Relaxed structures from a DFT study of these cases:
- I in place of one Al atom 2.4 Å below the Al(111) surface
- I in place of one Al atom 4.7 Å below the Al(111) surface

They can include metastable forms, forms that only their symmetry keeps from distorting, and reference structures, such as a clean host or a free molecule. Many lattices were held, and may come from another functional. Learned potentials proposed many of the starting structures, and made any amorphous part.

A slab (41 Al and 1 I atoms), relaxed in rev-vdW-DF2 with the first 14 atoms held:
42
Lattice="7.553 0 0 -3.7765 6.5411 0 0 0 25.2" pbc="T T F"
Al 4.316 0.623 5.5
Al -0.54 1.557 5.5
Al 2.158 2.492 5.5
Al 4.856 3.426 5.5
Al 0 4.361 5.5
Al 2.697 5.295 5.5
Al -2.158 6.23 5.5
Al 5.935 0.311 7.831
Al 1.079 1.246 7.831
Al 3.776 2.18 7.831
Al -1.079 3.115 7.831
Al 1.618 4.049 7.831
Al 4.316 4.984 7.831
Al -0.54 5.918 7.831
Al 2.695 0.938 10.143
Al 0.536 2.81 10.137
Al 3.236 3.736 10.13
Al -1.621 4.669 10.137
Al 1.076 5.607 10.134
Al 3.776 6.54 10.136
Al 5.387 1.873 10.154
Al 4.309 0.611 12.54
Al -0.56 1.548 12.497
Al 2.124 2.475 12.536
Al 4.837 3.436 12.525
Al -0.004 4.374 12.535
Al 2.693 5.277 12.518
Al -2.159 6.232 12.529
Al 3.781 2.193 14.814
Al -1.077 3.079 14.797
Al 1.606 4.056 14.838
Al 5.956 0.284 14.874
Al 1.03 1.193 14.926
Al 4.311 5.029 14.921
Al -0.599 5.942 14.934
Al 2.678 1.064 17.206
Al 5.406 1.78 17.191
Al 0.516 2.819 17.172
Al 3.258 3.765 17.187
Al -1.618 4.553 17.211
Al 1.119 5.588 17.182
I -2.081 6.236 19.435

A slab (41 Al and 1 I atoms), relaxed in rev-vdW-DF2 with the first 14 atoms held:
42
Lattice="7.553 0 0 -3.7765 6.5411 0 0 0 25.2" pbc="T T F"
Al 4.316 0.623 5.5
Al -0.54 1.557 5.5
Al 2.158 2.492 5.5
Al 4.856 3.426 5.5
Al 0 4.361 5.5
Al 2.697 5.295 5.5
Al -2.158 6.23 5.5
Al 5.935 0.311 7.831
Al 1.079 1.246 7.831
Al 3.776 2.18 7.831
Al -1.079 3.115 7.831
Al 1.618 4.049 7.831
Al 4.316 4.984 7.831
Al -0.54 5.918 7.831
Al 2.692 0.947 10.13
Al 5.403 1.872 10.116
Al 0.557 2.797 10.098
Al 3.24 3.719 10.114
Al -1.614 4.668 10.13
Al 1.081 5.605 10.109
Al 3.77 6.523 10.11
Al -0.481 1.602 12.444
Al -2.192 6.239 12.396
Al 4.349 0.592 12.472
Al 4.815 3.4 12.491
Al 0.005 4.335 12.451
Al 2.703 5.272 12.471
Al 2.18 2.48 12.599
Al 6.046 0.399 14.722
Al -0.645 5.938 14.67
Al -1.131 3.089 14.802
Al 4.397 4.957 14.822
Al 1.072 1.207 14.944
Al 3.831 2.063 14.957
I 1.516 4.332 15.653
Al 2.846 0.536 17.192
Al 5.593 1.473 17.232
Al -1.511 4.307 17.252
Al 3.895 6.149 17.323
Al 0.707 2.298 17.714
Al 3.512 3.246 17.664
Al 1.151 5.259 18.265

A slab (41 Al and 1 I atoms), relaxed in rev-vdW-DF2 with the first 14 atoms held:
42
Lattice="7.553 0 0 -3.7765 6.5411 0 0 0 25.2" pbc="T T F"
Al 4.316 0.623 5.5
Al -0.54 1.557 5.5
Al 2.158 2.492 5.5
Al 4.856 3.426 5.5
Al 0 4.361 5.5
Al 2.697 5.295 5.5
Al -2.158 6.23 5.5
Al 5.935 0.311 7.831
Al 1.079 1.246 7.831
Al 3.776 2.18 7.831
Al -1.079 3.115 7.831
Al 1.618 4.049 7.831
Al 4.316 4.984 7.831
Al -0.54 5.918 7.831
Al 2.69 0.952 10.129
Al 5.394 1.872 10.111
Al 0.541 2.805 10.111
Al 3.234 3.742 10.111
Al -1.601 4.67 10.13
Al 1.076 5.608 10.111
Al 3.763 6.528 10.127
Al -2.161 6.234 12.403
Al 4.341 0.588 12.455
Al -0.52 1.605 12.454
Al 2.165 2.508 12.505
Al 4.806 3.429 12.453
Al 0.001 4.355 12.509
Al 2.683 5.306 12.51
Al 6.015 0.405 14.819
Al 1.095 1.225 14.767
Al 3.802 2.08 14.811
Al -1.191 3.159 14.815
Al 4.334 5.03 14.773
Al -0.58 5.93 14.773
I 1.623 4.059 15.873
Al 0.028 0.096 17.178
Al 2.731 0.907 17.178
Al 5.383 1.902 17.172
Al -1.688 4.695 17.177
Al 0.414 2.762 18.133
Al 3.352 3.732 18.14
Al 1.068 5.774 18.115

A slab (41 Al and 1 I atoms), relaxed in rev-vdW-DF2 with the first 14 atoms held:
42
Lattice="7.553 0 0 -3.7765 6.5411 0 0 0 25.2" pbc="T T F"
Al 4.316 0.623 5.5
Al -0.54 1.557 5.5
Al 2.158 2.492 5.5
Al 4.856 3.426 5.5
Al 0 4.361 5.5
Al 2.697 5.295 5.5
Al -2.158 6.23 5.5
Al 5.935 0.311 7.831
Al 1.079 1.246 7.831
Al 3.776 2.18 7.831
Al -1.079 3.115 7.831
Al 1.618 4.049 7.831
Al 4.316 4.984 7.831
Al -0.54 5.918 7.831
Al 2.689 0.944 10.149
Al 5.394 1.869 10.137
Al 0.542 2.795 10.123
Al 3.24 3.744 10.123
Al -1.603 4.673 10.147
Al 1.072 5.608 10.122
Al 3.771 6.525 10.145
Al 4.312 0.611 12.505
Al -0.531 1.56 12.5
Al 4.843 3.438 12.502
Al -2.16 6.232 12.506
Al 2.153 2.523 12.566
Al 0.026 4.35 12.565
Al 2.674 5.28 12.572
Al 5.954 0.289 14.876
Al 1.068 1.306 14.87
Al 3.743 2.171 14.865
Al -1.08 3.145 14.856
Al 4.263 4.949 14.887
Al -0.489 5.891 14.877
Al 4.763 0.197 17.337
Al -0.482 2.158 17.332
Al 2.188 1.259 17.369
Al 4.222 3.183 17.352
Al -1.125 4.883 17.355
Al 3.674 5.941 17.378
Al 1.58 4.026 18.157
I 1.529 4.011 20.73

A slab (41 Al and 1 I atoms), relaxed in rev-vdW-DF2 with the first 14 atoms held:
42
Lattice="7.553 0 0 -3.7765 6.5411 0 0 0 25.2" pbc="T T F"
Al 4.316 0.623 5.5
Al -0.54 1.557 5.5
Al 2.158 2.492 5.5
Al 4.856 3.426 5.5
Al 0 4.361 5.5
Al 2.697 5.295 5.5
Al -2.158 6.23 5.5
Al 5.935 0.311 7.831
Al 1.079 1.246 7.831
Al 3.776 2.18 7.831
Al -1.079 3.115 7.831
Al 1.618 4.049 7.831
Al 4.316 4.984 7.831
Al -0.54 5.918 7.831
Al 2.636 0.937 10.061
Al 5.43 1.921 10.06
Al 0.541 2.803 10.095
Al 1.107 5.552 10.062
Al 3.274 3.691 10.155
Al -1.594 4.725 10.154
Al 3.717 6.533 10.155
Al -0.425 1.571 12.567
Al 2.094 2.592 12.57
Al 4.89 3.53 12.578
Al -0.049 4.264 12.569
Al 2.764 5.223 12.577
Al -2.259 6.217 12.575
I 4.313 0.629 12.707
Al 1.187 1.261 14.914
Al -1.121 3.032 14.913
Al 1.565 4.147 14.914
Al 4.321 4.994 14.997
Al 6.127 0.306 15.085
Al 3.7 2.36 15.084
Al -0.642 5.774 15.087
Al 2.713 0.957 17.369
Al 5.411 1.869 17.372
Al 0.547 2.812 17.368
Al 1.069 5.612 17.375
Al 0.043 0.017 17.466
Al 3.217 3.774 17.466
Al -1.627 4.647 17.468
